Relaxed structures: Fm-3m Ag(100) on P-3m1 Nd2O2Se(0001)

5 cells of Ag(100) on 3 of Nd2O2Se(0001), with [001] along [11-20]; the film is strained by +1.6% and −2.3% in the plane and +0.6% along its normal. The learned potential PET-MAD placed the film on the substrate, for up to three pairs of terminations. DFT then relaxed up to 6 Å on each side of the interface, with the rest of the substrate held and the rest of the film rigid, and the same atoms of each slab alone.

The interface (Ag30Nd18O18Se9), relaxed in r2SCAN+rVV10:
75
Lattice="3.9906 0 0 -1.9953 10.3678 0 0 0 46.08" pbc="T T F"
O -0.001 2.302 6.908
O 1.994 5.758 6.908
O -0.001 9.214 6.908
Nd 1.993 1.152 7.486
Nd -0.002 4.608 7.486
Nd 1.993 8.064 7.486
Se -0.001 0.004 9.59
Se 1.994 3.459 9.59
Se -0.001 6.915 9.59
Nd 0 2.304 11.695
Nd 1.995 5.76 11.695
Nd 0 9.216 11.695
O 1.995 1.152 12.3
O 0 4.608 12.3
O 1.995 8.064 12.3
O 0 2.304 14.064
O 1.995 5.76 14.064
O 0 9.216 14.064
Nd 1.995 1.152 14.669
Nd 0 4.608 14.669
Nd 1.995 8.064 14.669
Se 0 0 16.694
Se 1.995 3.456 16.694
Se 0 6.912 16.694
Nd 0 2.304 18.719
Nd 1.995 5.76 18.719
Nd 0 9.216 18.719
O 1.995 1.152 19.323
O 0 4.608 19.323
O 1.995 8.064 19.323
O 0 2.304 21.087
O 1.995 5.76 21.087
O 0 9.216 21.087
Nd 1.995 1.152 21.692
Nd 0 4.608 21.692
Nd 1.995 8.063 21.695
Se 1.996 3.463 23.711
Se 0 6.901 23.729
Se 1.996 10.361 23.709
Nd 0.002 2.294 25.715
Nd 1.996 5.76 25.773
Nd 0.001 9.205 25.754
O 1.998 1.165 26.271
O 0.001 4.57 26.3
O 1.994 8.072 26.273
Ag 2.019 1.621 28.595
Ag 0.03 3.821 28.649
Ag 2.02 9.873 28.743
Ag 0.028 7.836 28.846
Ag 2.025 5.839 28.948
Ag 0.026 1.667 30.653
Ag 2.02 3.663 30.725
Ag 0.026 9.973 30.757
Ag 0.029 5.776 30.877
Ag 2.024 7.897 30.874
Ag 2.023 1.647 32.783
Ag 0.024 3.677 32.802
Ag 2.022 5.757 32.842
Ag 2.024 9.995 32.805
Ag 0.029 7.893 32.851
Ag 0.027 1.646 34.877
Ag 2.022 3.72 34.877
Ag 0.027 5.793 34.877
Ag 2.022 7.867 34.877
Ag 0.027 9.94 34.877
Ag 2.019 1.643 36.938
Ag 0.024 3.716 36.938
Ag 2.019 5.79 36.938
Ag 0.024 7.863 36.938
Ag 2.019 9.937 36.938
Ag 0.023 1.644 38.958
Ag 2.018 3.718 38.958
Ag 0.022 5.791 38.958
Ag 2.018 7.865 38.958
Ag 0.022 9.938 38.958

The strained slab of Fm-3m Ag(100) alone (Ag30), relaxed in r2SCAN+rVV10:
30
Lattice="3.9906 0 0 -1.9953 10.3678 0 0 0 24" pbc="T T F"
Ag 2.03 1.613 6.914
Ag 0.034 3.687 6.914
Ag 2.03 5.761 6.914
Ag 0.035 7.834 6.914
Ag 2.03 9.908 6.914
Ag 0.035 1.613 8.932
Ag 2.03 3.687 8.932
Ag 0.035 5.76 8.932
Ag 2.03 7.834 8.932
Ag 0.035 9.907 8.932
Ag 2.031 1.613 10.963
Ag 0.036 3.686 10.963
Ag 2.031 5.76 10.963
Ag 0.036 7.833 10.963
Ag 2.031 9.907 10.963
Ag 0.036 1.613 13.026
Ag 2.032 3.687 13.026
Ag 0.036 5.76 13.026
Ag 2.032 7.834 13.026
Ag 0.036 9.907 13.026
Ag 2.028 1.609 15.088
Ag 0.033 3.683 15.088
Ag 2.028 5.757 15.088
Ag 0.033 7.83 15.088
Ag 2.028 9.904 15.088
Ag 0.032 1.611 17.108
Ag 2.027 3.685 17.108
Ag 0.032 5.758 17.108
Ag 2.027 7.832 17.108
Ag 0.032 9.905 17.108
